Relaxed structures from a DFT study of the etch step (*O)3ZrF + HCl(g) → (*O)2ZrClF···*OH (HCl adding across the Zr-O back bond; Zr in place of the reacting Si atom) on α-cristobalite SiO2(101) with 4.9 single silanols per nm²

They can include metastable forms, forms that only their symmetry keeps from distorting, and reference structures, such as a clean host or a free molecule. Many lattices were held, and may come from another functional. Learned potentials proposed many of the starting structures, and made any amorphous part.

A slab (1 Cl, 1 F, 16 H, 63 O, 31 Si and 1 Zr atoms), relaxed in r2SCAN+rVV10 with the first 40 atoms held:
113
Lattice="12.8567 0 0 -2.0524 12.6918 0 0 0 22.5" pbc="T T F"
H 7.08 2.814 6
H 3.353 5.987 6
H -0.375 9.16 6
H 8.755 12.333 6
H 1.73 0.184 6.474
H 10.859 3.357 6.474
H 7.132 6.53 6.474
H 3.405 9.703 6.474
O 5.86 1.102 7.332
O 2.133 4.275 7.332
O 11.262 7.448 7.332
O 7.535 10.621 7.332
Si 6.589 2.542 7.355
Si 2.862 5.715 7.355
Si -0.866 8.888 7.355
Si 8.264 12.061 7.355
Si 2.254 0.295 7.843
O 9.267 0.518 7.774
Si 11.383 3.467 7.843
O 5.539 3.691 7.774
Si 7.656 6.64 7.843
O 1.812 6.864 7.774
Si 3.929 9.813 7.843
O 10.941 10.037 7.774
O 0 2.816 7.898
O 9.129 5.989 7.898
O 5.402 9.162 7.898
O 1.675 12.335 7.898
Si 5.232 0.017 8.345
O 2.383 1.84 8.29
Si 1.505 3.19 8.345
O 11.512 5.013 8.29
Si 10.634 6.363 8.345
O 7.785 8.186 8.29
Si 6.907 9.536 8.345
O 4.058 11.358 8.29
O 7.806 2.577 8.414
O 4.078 5.75 8.414
O 0.351 8.923 8.414
O 9.481 12.096 8.414
Si 9.108 1.719 8.856
O 10.408 2.678 8.862
Si 5.378 4.891 8.855
O 6.681 5.847 8.864
Si 1.651 8.066 8.854
O 2.955 9.02 8.867
Si 10.778 11.238 8.851
O -0.775 12.192 8.866
O 5.236 0.636 9.835
O 1.535 3.858 9.812
O 10.691 7.02 9.814
O 6.879 10.165 9.835
O 5.195 4.302 10.349
O 10.553 10.666 10.346
O 8.958 1.155 10.367
O 1.453 7.506 10.357
Si 4.441 0.426 11.221
O 0.104 2.21 11.248
O 9.111 5.463 11.206
Si 9.99 6.82 11.243
O 5.6 8.334 11.233
O 1.635 11.681 11.201
Si 0.872 3.637 11.259
Si 6.237 9.823 11.276
O 3.382 1.637 11.433
O 9.033 8.078 11.545
O -0.156 4.838 11.581
O 5.128 10.9 11.742
Si 9.469 1.476 11.878
Si 5.672 4.433 11.893
Si 1.933 7.72 11.891
Si 11.046 10.89 11.871
O 9.653 3.067 12.108
O 7.174 3.871 12.107
O 3.402 7.099 12.114
O -0.373 10.201 12.098
O 10.913 0.8 12.168
O -1.625 12.457 12.212
Si 8.7 4.354 12.319
O 2.037 9.288 12.278
Si 12.473 1.152 12.377
O 2.033 3.679 12.391
O 5.724 5.971 12.367
O 11.127 6.791 12.395
Si 4.961 7.39 12.398
O 7.416 9.956 12.386
Si 1.157 10.639 12.358
O 5.483 0.507 12.453
Si 3.289 2.69 12.669
Si -0.395 5.945 12.742
Si 8.756 9.128 12.741
O 4.644 3.563 12.796
O 0.874 6.942 12.84
O 8.429 0.844 12.927
O 9.972 10.193 12.867
Zr 4.942 12.214 13.164
O 8.921 4.997 13.803
O 5.139 8.113 13.839
O 1.305 11.364 13.808
O -0.129 1.784 13.856
O 2.903 1.896 14.043
H 3.224 0.988 14.135
H 0.798 1.774 14.147
H 9.829 4.949 14.138
O 8.441 8.357 14.137
O -0.752 5.216 14.154
H 6.036 8.16 14.196
H 8.8 7.47 14.262
H 2.139 11.25 14.294
H -0.302 4.389 14.363
H 7.932 11.983 14.473
F 3.97 11.554 14.74
Cl 6.962 11.506 15.173

A slab (1 Cl, 1 F, 16 H, 63 O, 31 Si and 1 Zr atoms), relaxed in r2SCAN+rVV10 with the first 40 atoms held:
113
Lattice="12.8567 0 0 -2.0524 12.6918 0 0 0 22.5" pbc="T T F"
H 7.08 2.814 6
H 3.353 5.987 6
H -0.375 9.16 6
H 8.755 12.333 6
H 1.73 0.184 6.474
H 10.859 3.357 6.474
H 7.132 6.53 6.474
H 3.405 9.703 6.474
O 5.86 1.102 7.332
O 2.133 4.275 7.332
O 11.262 7.448 7.332
O 7.535 10.621 7.332
Si 6.589 2.542 7.355
Si 2.862 5.715 7.355
Si -0.866 8.888 7.355
Si 8.264 12.061 7.355
Si 2.254 0.295 7.843
O 9.267 0.518 7.774
Si 11.383 3.467 7.843
O 5.539 3.691 7.774
Si 7.656 6.64 7.843
O 1.812 6.864 7.774
Si 3.929 9.813 7.843
O 10.941 10.037 7.774
O 0 2.816 7.898
O 9.129 5.989 7.898
O 5.402 9.162 7.898
O 1.675 12.335 7.898
Si 5.232 0.017 8.345
O 2.383 1.84 8.29
Si 1.505 3.19 8.345
O 11.512 5.013 8.29
Si 10.634 6.363 8.345
O 7.785 8.186 8.29
Si 6.907 9.536 8.345
O 4.058 11.358 8.29
O 7.806 2.577 8.414
O 4.078 5.75 8.414
O 0.351 8.923 8.414
O 9.481 12.096 8.414
Si 9.106 1.721 8.839
Si 10.773 11.237 8.847
O 10.409 2.674 8.868
Si 5.378 4.891 8.858
O 6.682 5.844 8.864
Si 1.651 8.065 8.856
O 2.955 9.02 8.866
O -0.774 12.185 8.867
O 5.272 0.618 9.849
O 1.554 3.87 9.806
O 10.688 7.02 9.815
O 6.91 10.161 9.836
O 8.933 1.134 10.345
O 10.487 10.671 10.33
O 5.204 4.296 10.353
O 1.459 7.5 10.358
O 0.205 2.16 11.221
O 9.154 5.434 11.215
O 5.665 8.317 11.238
O 1.718 11.646 11.217
Si 4.519 0.392 11.26
Si 0.923 3.611 11.26
Si 10.016 6.803 11.258
Si 6.299 9.808 11.288
O 3.452 1.596 11.472
O -0.138 4.774 11.609
O 9.047 8.039 11.6
Si 9.56 1.459 11.787
Si 11.061 10.845 11.83
O 5.193 10.886 11.754
Si 5.698 4.418 11.894
Si 1.96 7.697 11.89
O -0.357 10.129 11.898
O 10.988 0.783 12.056
O 9.68 3.03 12.093
O 7.203 3.846 12.085
O 3.443 7.099 12.079
O -1.566 12.403 12.199
Si 12.548 1.106 12.34
Si 8.726 4.326 12.316
O 2.03 9.257 12.307
Si 1.128 10.597 12.314
O 2.093 3.663 12.38
O 5.757 5.953 12.37
O 11.172 6.763 12.389
Si 4.999 7.378 12.394
O 7.466 9.952 12.407
O 5.549 0.462 12.515
Si 3.336 2.667 12.688
Si -0.36 5.907 12.749
O 4.688 3.546 12.812
O 0.925 6.881 12.836
Si 8.795 9.117 12.782
O 8.527 0.761 12.88
O 10.044 10.141 12.871
Zr 4.81 11.957 13.324
H 8.88 0.745 13.799
O -0.115 1.749 13.82
O 8.95 4.913 13.815
O 5.156 8.1 13.835
O 1.082 11.326 13.769
H 3.177 0.951 14.123
O 2.928 1.885 14.062
H 9.865 4.907 14.134
H 0.798 1.739 14.153
O -0.735 5.203 14.171
H 6.035 8.131 14.234
O 8.463 8.383 14.191
F 3.586 10.852 14.337
H 1.852 11.101 14.319
H -0.273 4.392 14.407
H 8.918 7.562 14.407
Cl 6.075 12.27 15.423

A slab (1 Cl, 1 F, 16 H, 63 O, 31 Si and 1 Zr atoms), relaxed in r2SCAN+rVV10 with the first 40 atoms held:
113
Lattice="12.8567 0 0 -2.0524 12.6918 0 0 0 22.5" pbc="T T F"
H 7.08 2.814 6
H 3.353 5.987 6
H -0.375 9.16 6
H 8.755 12.333 6
H 1.73 0.184 6.474
H 10.859 3.357 6.474
H 7.132 6.53 6.474
H 3.405 9.703 6.474
O 5.86 1.102 7.332
O 2.133 4.275 7.332
O 11.262 7.448 7.332
O 7.535 10.621 7.332
Si 6.589 2.542 7.355
Si 2.862 5.715 7.355
Si -0.866 8.888 7.355
Si 8.264 12.061 7.355
Si 2.254 0.295 7.843
O 9.267 0.518 7.774
Si 11.383 3.467 7.843
O 5.539 3.691 7.774
Si 7.656 6.64 7.843
O 1.812 6.864 7.774
Si 3.929 9.813 7.843
O 10.941 10.037 7.774
O 0 2.816 7.898
O 9.129 5.989 7.898
O 5.402 9.162 7.898
O 1.675 12.335 7.898
Si 5.232 0.017 8.345
O 2.383 1.84 8.29
Si 1.505 3.19 8.345
O 11.512 5.013 8.29
Si 10.634 6.363 8.345
O 7.785 8.186 8.29
Si 6.907 9.536 8.345
O 4.058 11.358 8.29
O 7.806 2.577 8.414
O 4.078 5.75 8.414
O 0.351 8.923 8.414
O 9.481 12.096 8.414
Si 9.108 1.719 8.855
O 10.41 2.676 8.863
Si 5.378 4.892 8.851
O 6.681 5.846 8.866
Si 1.649 8.064 8.85
O 2.954 9.019 8.869
Si 10.777 11.238 8.851
O -0.773 12.19 8.866
O 5.242 0.618 9.843
O 1.565 3.888 9.798
O 10.684 7.023 9.814
O 6.88 10.149 9.844
O 5.196 4.296 10.348
O 1.436 7.483 10.343
O 10.55 10.671 10.346
O 8.943 1.162 10.364
Si 4.444 0.415 11.229
O 0.273 2.151 11.216
O 9.153 5.412 11.193
Si 9.998 6.792 11.248
O 1.615 11.681 11.214
Si 0.938 3.623 11.251
O 5.587 8.357 11.275
Si 6.241 9.844 11.3
O 3.399 1.648 11.411
O -0.146 4.767 11.596
O 9.017 8.023 11.582
O 5.155 10.947 11.749
Si 9.546 1.432 11.851
Si 5.708 4.438 11.876
Si 1.933 7.67 11.872
Si 11.06 10.848 11.87
O 11.021 0.803 11.998
O 9.673 3.021 12.147
O 7.2 3.858 12.096
O 3.401 7.041 12.066
O -0.363 10.124 12.055
Si 12.557 1.12 12.331
Si 8.735 4.32 12.319
O 2.042 9.239 12.264
Si 1.159 10.589 12.32
O -1.561 12.404 12.251
O 2.112 3.719 12.373
O 5.739 5.969 12.358
O 11.148 6.751 12.385
Si 4.943 7.378 12.402
O 7.424 9.94 12.412
O 5.442 0.499 12.486
Si 3.329 2.69 12.652
Si -0.386 5.891 12.742
O 4.723 3.523 12.811
O 0.884 6.891 12.832
Si 8.757 9.101 12.765
O 8.595 0.714 12.923
O 9.998 10.138 12.86
Zr 4.982 12.276 13.183
O -0.111 1.805 13.8
O 8.927 4.99 13.794
O 1.38 11.331 13.762
O 5.026 8.05 13.87
O 2.954 1.911 14.035
H 0.793 1.764 14.149
H 3.342 1.033 14.161
H 5.828 2.563 14.194
H 9.824 4.937 14.157
O -0.734 5.162 14.156
H 5.891 8.259 14.24
O 8.469 8.343 14.172
H -0.382 4.273 14.292
H 8.74 7.42 14.251
H 1.418 10.773 14.544
F 4.879 11.348 14.86
Cl 6.422 1.85 15.104

A slab (1 Cl, 1 F, 16 H, 63 O, 31 Si and 1 Zr atoms), relaxed in r2SCAN+rVV10 with the first 40 atoms held:
113
Lattice="12.8567 0 0 -2.0524 12.6918 0 0 0 22.5" pbc="T T F"
H 7.08 2.814 6
H 3.353 5.987 6
H -0.375 9.16 6
H 8.755 12.333 6
H 1.73 0.184 6.474
H 10.859 3.357 6.474
H 7.132 6.53 6.474
H 3.405 9.703 6.474
O 5.86 1.102 7.332
O 2.133 4.275 7.332
O 11.262 7.448 7.332
O 7.535 10.621 7.332
Si 6.589 2.542 7.355
Si 2.862 5.715 7.355
Si -0.866 8.888 7.355
Si 8.264 12.061 7.355
Si 2.254 0.295 7.843
O 9.267 0.518 7.774
Si 11.383 3.467 7.843
O 5.539 3.691 7.774
Si 7.656 6.64 7.843
O 1.812 6.864 7.774
Si 3.929 9.813 7.843
O 10.941 10.037 7.774
O 0 2.816 7.898
O 9.129 5.989 7.898
O 5.402 9.162 7.898
O 1.675 12.335 7.898
Si 5.232 0.017 8.345
O 2.383 1.84 8.29
Si 1.505 3.19 8.345
O 11.512 5.013 8.29
Si 10.634 6.363 8.345
O 7.785 8.186 8.29
Si 6.907 9.536 8.345
O 4.058 11.358 8.29
O 7.806 2.577 8.414
O 4.078 5.75 8.414
O 0.351 8.923 8.414
O 9.481 12.096 8.414
Si 5.373 4.892 8.845
Si 1.652 8.066 8.849
Si 9.107 1.719 8.855
O 10.409 2.676 8.865
O 6.682 5.839 8.869
O 2.954 9.023 8.867
Si 10.778 11.239 8.851
O -0.773 12.19 8.865
O 5.257 0.626 9.839
O 1.561 3.891 9.796
O 10.692 6.984 9.833
O 6.888 10.151 9.842
O 5.138 4.286 10.329
O 1.464 7.485 10.342
O 10.557 10.673 10.348
O 8.935 1.163 10.364
Si 4.467 0.411 11.225
O 0.302 2.151 11.232
O 1.643 11.676 11.197
Si 0.957 3.628 11.261
O 9.189 5.398 11.283
Si 10.055 6.767 11.295
O 5.668 8.303 11.259
Si 6.276 9.809 11.301
O 3.41 1.628 11.415
O -0.123 4.766 11.628
O 9.081 8.009 11.618
Si 9.552 1.396 11.849
Si 5.704 4.392 11.834
O 5.158 10.871 11.772
O 11.039 0.788 11.948
O 7.189 3.767 11.941
Si 1.983 7.684 11.863
Si 11.087 10.849 11.868
O -0.335 10.122 12.036
O 3.454 7.055 12.051
O 9.647 2.975 12.212
O 2.09 9.255 12.249
Si 12.565 1.112 12.325
Si 8.687 4.268 12.316
O 5.77 5.912 12.348
Si 1.186 10.588 12.304
O -1.537 12.404 12.25
O 2.15 3.721 12.362
O 11.206 6.724 12.426
Si 5.004 7.34 12.389
O 7.464 9.928 12.404
O 5.474 0.489 12.478
Si 3.337 2.669 12.655
O 4.747 3.485 12.81
Si -0.305 5.891 12.791
O 0.939 6.925 12.831
Si 8.799 9.101 12.778
O 8.631 0.629 12.915
O 10.036 10.143 12.871
Zr 4.991 12.232 13.172
O 1.394 11.343 13.745
O -0.171 1.786 13.804
O 8.754 4.955 13.793
O 5.123 8.011 13.856
O 2.964 1.892 14.037
H 3.291 0.986 14.129
H 5.798 2.641 14.1
H 0.724 1.813 14.174
O -0.427 5.2 14.246
H 6.005 8.173 14.215
O 8.485 8.366 14.193
H -0.636 4.26 14.272
H 8.887 7.502 14.343
H 8.525 4.404 14.547
H 1.414 10.791 14.532
F 4.83 11.41 14.898
Cl 6.56 2.069 14.996

A slab (1 Cl, 1 F, 16 H, 63 O, 31 Si and 1 Zr atoms), relaxed in r2SCAN+rVV10 with the first 40 atoms held:
113
Lattice="12.8567 0 0 -2.0524 12.6918 0 0 0 22.5" pbc="T T F"
H 7.08 2.814 6
H 3.353 5.987 6
H -0.375 9.16 6
H 8.755 12.333 6
H 1.73 0.184 6.474
H 10.859 3.357 6.474
H 7.132 6.53 6.474
H 3.405 9.703 6.474
O 5.86 1.102 7.332
O 2.133 4.275 7.332
O 11.262 7.448 7.332
O 7.535 10.621 7.332
Si 6.589 2.542 7.355
Si 2.862 5.715 7.355
Si -0.866 8.888 7.355
Si 8.264 12.061 7.355
Si 2.254 0.295 7.843
O 9.267 0.518 7.774
Si 11.383 3.467 7.843
O 5.539 3.691 7.774
Si 7.656 6.64 7.843
O 1.812 6.864 7.774
Si 3.929 9.813 7.843
O 10.941 10.037 7.774
O 0 2.816 7.898
O 9.129 5.989 7.898
O 5.402 9.162 7.898
O 1.675 12.335 7.898
Si 5.232 0.017 8.345
O 2.383 1.84 8.29
Si 1.505 3.19 8.345
O 11.512 5.013 8.29
Si 10.634 6.363 8.345
O 7.785 8.186 8.29
Si 6.907 9.536 8.345
O 4.058 11.358 8.29
O 7.806 2.577 8.414
O 4.078 5.75 8.414
O 0.351 8.923 8.414
O 9.481 12.096 8.414
Si 9.108 1.719 8.857
O 10.408 2.677 8.862
Si 5.378 4.891 8.854
O 6.681 5.846 8.863
Si 1.651 8.066 8.854
O 2.956 9.02 8.867
Si 10.778 11.238 8.851
O -0.774 12.191 8.866
O 5.235 0.636 9.835
O 1.537 3.86 9.811
O 10.691 7.02 9.814
O 6.881 10.164 9.835
O 5.193 4.303 10.349
O 10.552 10.67 10.348
O 8.955 1.158 10.369
O 1.452 7.507 10.357
Si 4.44 0.427 11.221
O 0.107 2.205 11.238
O 9.11 5.458 11.2
Si 9.989 6.815 11.242
O 5.596 8.333 11.229
O 1.633 11.682 11.203
Si 0.87 3.634 11.255
Si 6.237 9.821 11.274
O 3.383 1.639 11.432
O 9.028 8.071 11.546
O -0.161 4.832 11.576
O 5.129 10.9 11.736
Si 9.466 1.476 11.881
Si 5.667 4.435 11.893
Si 1.929 7.719 11.892
Si 11.043 10.889 11.874
O 9.646 3.067 12.117
O 7.169 3.873 12.107
O 3.398 7.1 12.117
O -0.375 10.202 12.1
O 10.913 0.804 12.169
O -1.63 12.456 12.222
Si 8.695 4.356 12.318
O 2.033 9.287 12.281
Si 12.473 1.155 12.374
O 2.028 3.678 12.39
O 5.723 5.973 12.367
O 11.124 6.786 12.395
Si 4.957 7.392 12.398
O 7.414 9.951 12.386
Si 1.154 10.64 12.36
O 5.482 0.509 12.453
Si 3.285 2.692 12.668
Si -0.398 5.937 12.739
Si 8.754 9.122 12.741
O 4.637 3.57 12.796
O 0.869 6.937 12.838
O 8.43 0.838 12.931
O 9.969 10.186 12.867
Zr 4.939 12.209 13.16
O -0.126 1.803 13.847
O 8.914 5.011 13.798
O 5.14 8.119 13.837
O 1.305 11.368 13.808
O 2.898 1.896 14.04
H 3.221 0.987 14.132
H 0.802 1.787 14.138
H 9.82 4.958 14.137
O -0.75 5.201 14.149
O 8.444 8.35 14.138
H 8.775 7.45 14.244
H 6.038 8.169 14.191
H -0.332 4.352 14.33
H 2.135 11.25 14.298
H 7.907 11.999 14.493
F 3.967 11.538 14.731
Cl 6.942 11.493 15.179

A slab (1 Cl, 1 F, 16 H, 63 O, 31 Si and 1 Zr atoms), relaxed in r2SCAN+rVV10 with the first 40 atoms held:
113
Lattice="12.8567 0 0 -2.0524 12.6918 0 0 0 22.5" pbc="T T F"
H 7.08 2.814 6
H 3.353 5.987 6
H -0.375 9.16 6
H 8.755 12.333 6
H 1.73 0.184 6.474
H 10.859 3.357 6.474
H 7.132 6.53 6.474
H 3.405 9.703 6.474
O 5.86 1.102 7.332
O 2.133 4.275 7.332
O 11.262 7.448 7.332
O 7.535 10.621 7.332
Si 6.589 2.542 7.355
Si 2.862 5.715 7.355
Si -0.866 8.888 7.355
Si 8.264 12.061 7.355
Si 2.254 0.294 7.843
O 9.266 0.518 7.774
Si 11.383 3.467 7.843
O 5.539 3.691 7.774
Si 7.656 6.64 7.843
O 1.812 6.864 7.774
Si 3.929 9.813 7.843
O 10.942 10.037 7.774
O 0 2.816 7.898
O 9.129 5.989 7.898
O 5.402 9.162 7.898
O 1.675 12.335 7.898
Si 5.232 0.017 8.345
O 2.383 1.84 8.29
Si 1.505 3.19 8.345
O 11.512 5.013 8.29
Si 10.634 6.363 8.345
O 7.785 8.186 8.29
Si 6.907 9.536 8.345
O 4.058 11.358 8.29
O 7.806 2.577 8.414
O 4.078 5.75 8.414
O 0.351 8.923 8.414
O 9.48 12.096 8.414
Si 5.378 4.89 8.845
Si 9.107 1.717 8.859
O 10.409 2.671 8.864
O 6.673 5.856 8.864
Si 1.65 8.063 8.852
O 2.952 9.028 8.868
Si 10.78 11.238 8.851
O -0.772 12.191 8.864
O 1.565 3.891 9.795
O 10.651 7.044 9.808
O 6.881 10.167 9.84
O 5.261 0.603 9.852
O 5.207 4.242 10.31
O 1.47 7.474 10.342
O 10.569 10.66 10.341
O 8.935 1.118 10.359
H 5.095 11.778 10.895
O 0.215 2.205 11.21
Si 4.47 0.459 11.261
Si 0.921 3.657 11.25
O 9.141 5.492 11.257
Si 9.996 6.862 11.272
Si 6.304 9.946 11.33
O 1.648 11.726 11.256
O 5.455 8.581 11.407
O 3.465 1.706 11.488
O -0.132 4.833 11.579
O 9.032 8.111 11.617
O 5.318 11.244 11.673
Si 9.563 1.463 11.831
Si 5.745 4.467 11.821
Si 1.974 7.681 11.869
Si -1.746 10.88 11.852
O 11.018 0.791 11.999
O 9.712 3.06 12.004
O 7.219 3.847 12.038
O -0.317 10.15 12.041
O 5.843 6.047 12.116
O 3.438 7.044 12.092
O 2.099 9.259 12.22
O -1.516 12.448 12.169
Si 12.559 1.133 12.313
Si 8.744 4.323 12.309
Si 1.205 10.601 12.336
O 5.556 0.505 12.442
O 2.079 3.727 12.382
O 11.183 6.828 12.367
Si 4.99 7.379 12.408
O 7.46 10.014 12.436
Si 3.367 2.802 12.697
Si -0.37 5.95 12.735
O 4.708 3.697 12.794
O 0.916 6.933 12.838
Si 8.811 9.188 12.817
O 10.052 10.22 12.872
O 8.606 0.843 12.967
Zr 4.945 12.687 13.619
O -0.105 1.769 13.798
O 8.885 4.835 13.835
O 1.433 11.291 13.793
O 5.323 7.742 13.945
O 3.027 2.092 14.119
O -0.733 5.234 14.149
H 0.785 1.702 14.173
H 9.772 5.017 14.173
H -0.32 4.387 14.35
O 8.676 8.506 14.268
H 5.091 8.62 14.286
H 7.885 7.985 14.449
H 3.733 1.619 14.573
H 1.45 10.719 14.566
Cl 4.957 10.641 14.922
F 6.461 1.119 15.065
